Relaxed structures: Fm-3m NaCl(100) on Pnma GdScO3(001)

6 cells of NaCl(100) on 2 of GdScO3(001), with [011] along [010]; the film is strained by +0.8% and −2.5% in the plane and +0.6% along its normal. The learned potential PET-MAD placed the film on the substrate, for up to three pairs of terminations. DFT then relaxed up to 6 Å on each side of the interface, with the rest of the substrate held and the rest of the film rigid, and the same atoms of each slab alone.

The interface (42 Cl, 28 Gd, 42 Na, 84 O and 28 Sc atoms), relaxed in r2SCAN+rVV10:
224
Lattice="0 7.9097 0 -11.4804 0 0 0 0 50.4" pbc="T T F"
O -9.386 0.186 6.642
O -3.645 0.186 6.642
O -9.389 3.765 6.636
O -3.649 3.765 6.636
O -11.149 5.931 6.896
O -5.408 5.931 6.896
Gd -8.39 1.98 7.367
Gd -2.65 1.98 7.367
Sc -11.256 3.996 7.412
Sc -5.516 3.996 7.412
Gd -8.874 5.934 7.416
Gd -3.134 5.934 7.416
Sc -11.255 7.867 7.418
Sc -5.515 7.867 7.418
O -6.112 1.976 7.687
O -0.372 1.976 7.687
O -7.402 4.5 8.481
O -1.661 4.5 8.481
O -7.397 7.359 8.483
O -1.657 7.359 8.483
O -10.391 4.39 9.169
O -4.651 4.39 9.169
O -10.386 7.461 9.168
O -4.645 7.461 9.168
O -8.949 1.977 9.437
O -3.209 1.977 9.437
Gd -6.106 5.927 9.949
Gd -0.365 5.927 9.949
Sc -8.571 3.97 10.11
Sc -2.831 3.97 10.11
Sc -8.569 7.892 10.111
Sc -2.829 7.892 10.111
Gd -11.106 1.979 10.224
Gd -5.366 1.979 10.224
O -8.273 5.932 10.816
O -2.533 5.932 10.816
O -6.858 0.579 11.154
O -1.118 0.579 11.154
O -6.858 3.38 11.153
O -1.118 3.38 11.153
O -9.724 0.512 11.768
O -3.983 0.512 11.768
O -9.724 3.443 11.768
O -3.983 3.443 11.768
O -11.181 5.932 12.129
O -5.441 5.932 12.129
Gd -8.252 1.977 12.71
Gd -2.512 1.977 12.71
Sc -5.74 0 12.809
Sc 0 0 12.809
Sc -5.74 3.955 12.809
Sc 0 3.955 12.809
Gd -8.968 5.932 12.909
Gd -3.228 5.932 12.909
O -6.04 1.977 13.489
O -0.299 1.977 13.489
O -7.497 4.467 13.85
O -1.757 4.467 13.85
O -7.497 7.398 13.85
O -1.757 7.398 13.85
O -10.367 4.467 14.494
O -4.627 4.467 14.494
O -10.367 7.398 14.494
O -4.627 7.398 14.494
O -8.91 1.977 14.855
O -3.169 1.977 14.855
Gd -6.098 5.932 15.435
Gd -0.358 5.932 15.435
Sc -8.61 0 15.535
Sc -2.87 0 15.535
Sc -8.61 3.955 15.535
Sc -2.87 3.955 15.535
Gd -11.122 1.977 15.634
Gd -5.382 1.977 15.634
O -8.311 5.932 16.215
O -2.571 5.932 16.215
O -6.854 0.512 16.576
O -1.113 0.512 16.576
O -6.854 3.443 16.576
O -1.113 3.443 16.576
O -9.724 0.512 17.219
O -3.983 0.512 17.219
O -9.724 3.443 17.219
O -3.983 3.443 17.219
O -11.181 5.932 17.58
O -5.441 5.932 17.58
Gd -8.252 1.977 18.161
Gd -2.512 1.977 18.161
Sc -5.74 0 18.26
Sc 0 0 18.26
Sc -5.74 3.955 18.26
Sc 0 3.955 18.26
Gd -8.968 5.932 18.36
Gd -3.228 5.932 18.36
O -6.04 1.977 18.94
O -0.299 1.977 18.94
O -7.497 4.467 19.301
O -1.757 4.467 19.301
O -7.497 7.398 19.301
O -1.757 7.398 19.301
O -10.329 4.49 19.915
O -4.572 4.487 19.906
O -10.329 7.374 19.915
O -4.572 7.377 19.906
O -3.149 1.977 20.345
O -8.918 1.977 20.357
Gd -6.133 5.932 20.832
Gd -0.4 5.932 20.82
Sc -8.641 0.002 20.996
Sc -2.892 0.011 20.989
Sc -2.892 3.944 20.989
Sc -8.641 3.952 20.996
Gd -11.116 1.977 21.147
Gd -5.374 1.977 21.119
O -8.354 5.932 21.677
O -2.583 5.932 21.669
O -6.718 0.247 21.76
O -0.965 0.23 21.816
O -6.718 3.708 21.76
O -0.965 3.724 21.816
O -9.759 0.496 22.746
O -4.008 0.52 22.701
O -4.008 3.435 22.702
O -9.759 3.458 22.746
O -5.406 5.932 23.178
Sc -5.921 0.005 23.524
Sc -5.922 3.949 23.524
Sc -0.241 0.004 23.616
Sc -0.24 3.949 23.617
O -11.1 5.931 23.553
O -6.202 1.977 23.802
Gd -8.819 5.931 23.801
Gd -3.159 5.93 23.756
Gd -8.424 1.976 23.964
Gd -2.753 1.976 24.016
O -0.441 1.977 23.956
O -7.657 4.172 24.564
O -2.066 4.16 24.58
O -7.656 7.691 24.564
O -2.067 7.702 24.579
Cl -4.468 1.973 26.462
Cl -4.718 5.928 26.483
Na -6.865 4.05 26.708
Na -6.865 7.806 26.708
Cl -8.741 1.974 26.84
Na -2.639 4.049 26.836
Na -2.639 7.808 26.835
Cl -8.814 5.929 27.057
Cl -0.919 1.973 27.195
Cl -0.83 5.928 27.241
Na -10.594 0.018 27.251
Na -10.595 3.929 27.251
Cl -6.666 0.004 29.605
Na -4.738 1.971 29.631
Cl -6.666 3.938 29.605
Na -4.771 5.926 29.672
Na -8.573 1.972 29.787
Cl -2.898 3.963 29.761
Na -8.598 5.926 29.794
Cl -2.898 7.888 29.761
Cl -10.484 0.021 29.913
Na -0.992 1.971 29.858
Cl -10.484 3.921 29.913
Na -0.955 5.926 29.878
Cl -8.598 1.965 32.588
Cl -4.771 1.965 32.588
Cl -0.944 1.965 32.588
Na -10.511 3.943 32.588
Na -6.684 3.943 32.588
Na -2.858 3.943 32.588
Cl -8.598 5.92 32.588
Cl -4.771 5.92 32.588
Cl -0.944 5.92 32.588
Na -10.511 7.898 32.588
Na -6.684 7.898 32.588
Na -2.858 7.898 32.588
Na -8.598 1.965 35.38
Na -4.771 1.965 35.38
Na -0.944 1.965 35.38
Cl -10.511 3.943 35.38
Cl -6.684 3.943 35.38
Cl -2.858 3.943 35.38
Na -8.598 5.92 35.38
Na -4.771 5.92 35.38
Na -0.944 5.92 35.38
Cl -10.511 7.898 35.38
Cl -6.684 7.898 35.38
Cl -2.858 7.898 35.38
Cl -8.598 1.965 38.171
Cl -4.771 1.965 38.171
Cl -0.944 1.965 38.171
Na -10.511 3.943 38.171
Na -6.684 3.943 38.171
Na -2.858 3.943 38.171
Cl -8.598 5.92 38.171
Cl -4.771 5.92 38.171
Cl -0.944 5.92 38.171
Na -10.511 7.898 38.171
Na -6.684 7.898 38.171
Na -2.858 7.898 38.171
Cl -10.507 3.942 40.949
Cl -6.681 3.942 40.949
Cl -2.854 3.942 40.949
Cl -10.507 7.897 40.949
Cl -6.681 7.897 40.949
Cl -2.854 7.897 40.949
Na -8.587 1.969 40.98
Na -4.76 1.969 40.98
Na -0.933 1.969 40.98
Na -8.587 5.924 40.98
Na -4.76 5.924 40.98
Na -0.933 5.924 40.98
Na -10.508 3.941 43.697
Na -6.681 3.941 43.697
Na -2.854 3.941 43.697
Na -10.508 7.896 43.697
Na -6.681 7.896 43.697
Na -2.854 7.896 43.697
Cl -8.595 1.962 43.806
Cl -4.768 1.962 43.806
Cl -0.941 1.962 43.806
Cl -8.595 5.917 43.806
Cl -4.768 5.917 43.806
Cl -0.941 5.917 43.806

The strained slab of Fm-3m NaCl(100) alone (42 Cl and 42 Na atoms), relaxed in r2SCAN+rVV10:
84
Lattice="0 7.9097 0 -11.4804 0 0 0 0 30.24" pbc="T T F"
Cl -8.634 1.967 6.698
Cl -4.808 1.967 6.702
Cl -0.979 1.958 6.702
Cl -8.636 5.923 6.696
Cl -4.808 5.918 6.698
Cl -0.981 5.919 6.7
Na -10.549 3.942 6.809
Na -6.721 3.944 6.807
Na -2.892 3.941 6.809
Na -10.552 7.905 6.81
Na -6.72 7.898 6.807
Na -2.896 7.897 6.809
Na -8.636 1.965 9.512
Na -4.81 1.966 9.513
Na -0.984 1.967 9.516
Cl -10.551 3.941 9.547
Cl -6.724 3.945 9.548
Cl -2.897 3.943 9.55
Na -8.635 5.92 9.507
Na -4.813 5.918 9.508
Na -0.982 5.921 9.51
Cl -6.723 7.899 9.549
Cl -2.898 7.897 9.549
Cl -10.55 7.897 9.55
Cl -8.639 1.97 12.326
Cl -4.813 1.97 12.326
Cl -0.986 1.97 12.326
Na -10.553 3.948 12.326
Na -6.726 3.948 12.326
Na -2.899 3.948 12.326
Cl -8.639 5.925 12.326
Cl -4.813 5.925 12.326
Cl -0.986 5.925 12.326
Na -10.553 7.903 12.326
Na -6.726 7.903 12.326
Na -2.899 7.903 12.326
Na -8.639 1.97 15.118
Na -4.813 1.97 15.118
Na -0.986 1.97 15.118
Cl -10.553 3.948 15.118
Cl -6.726 3.948 15.118
Cl -2.899 3.948 15.118
Na -8.639 5.925 15.118
Na -4.813 5.925 15.118
Na -0.986 5.925 15.118
Cl -10.553 7.903 15.118
Cl -6.726 7.903 15.118
Cl -2.899 7.903 15.118
Cl -8.639 1.97 17.909
Cl -4.813 1.97 17.909
Cl -0.986 1.97 17.909
Na -10.553 3.948 17.909
Na -6.726 3.948 17.909
Na -2.899 3.948 17.909
Cl -8.639 5.925 17.909
Cl -4.813 5.925 17.909
Cl -0.986 5.925 17.909
Na -10.553 7.903 17.909
Na -6.726 7.903 17.909
Na -2.899 7.903 17.909
Na -8.629 1.974 20.718
Na -4.802 1.974 20.718
Na -0.975 1.974 20.718
Cl -10.549 3.947 20.687
Cl -6.722 3.947 20.687
Cl -2.895 3.947 20.687
Na -8.629 5.929 20.718
Na -4.802 5.929 20.718
Na -0.975 5.929 20.718
Cl -10.549 7.902 20.687
Cl -6.722 7.902 20.687
Cl -2.895 7.902 20.687
Na -10.549 3.946 23.435
Na -6.722 3.946 23.435
Na -2.896 3.946 23.435
Na -10.549 7.901 23.435
Na -6.722 7.901 23.435
Na -2.896 7.901 23.435
Cl -8.636 1.967 23.544
Cl -4.809 1.967 23.544
Cl -0.983 1.967 23.544
Cl -8.636 5.922 23.544
Cl -4.809 5.922 23.544
Cl -0.983 5.922 23.544
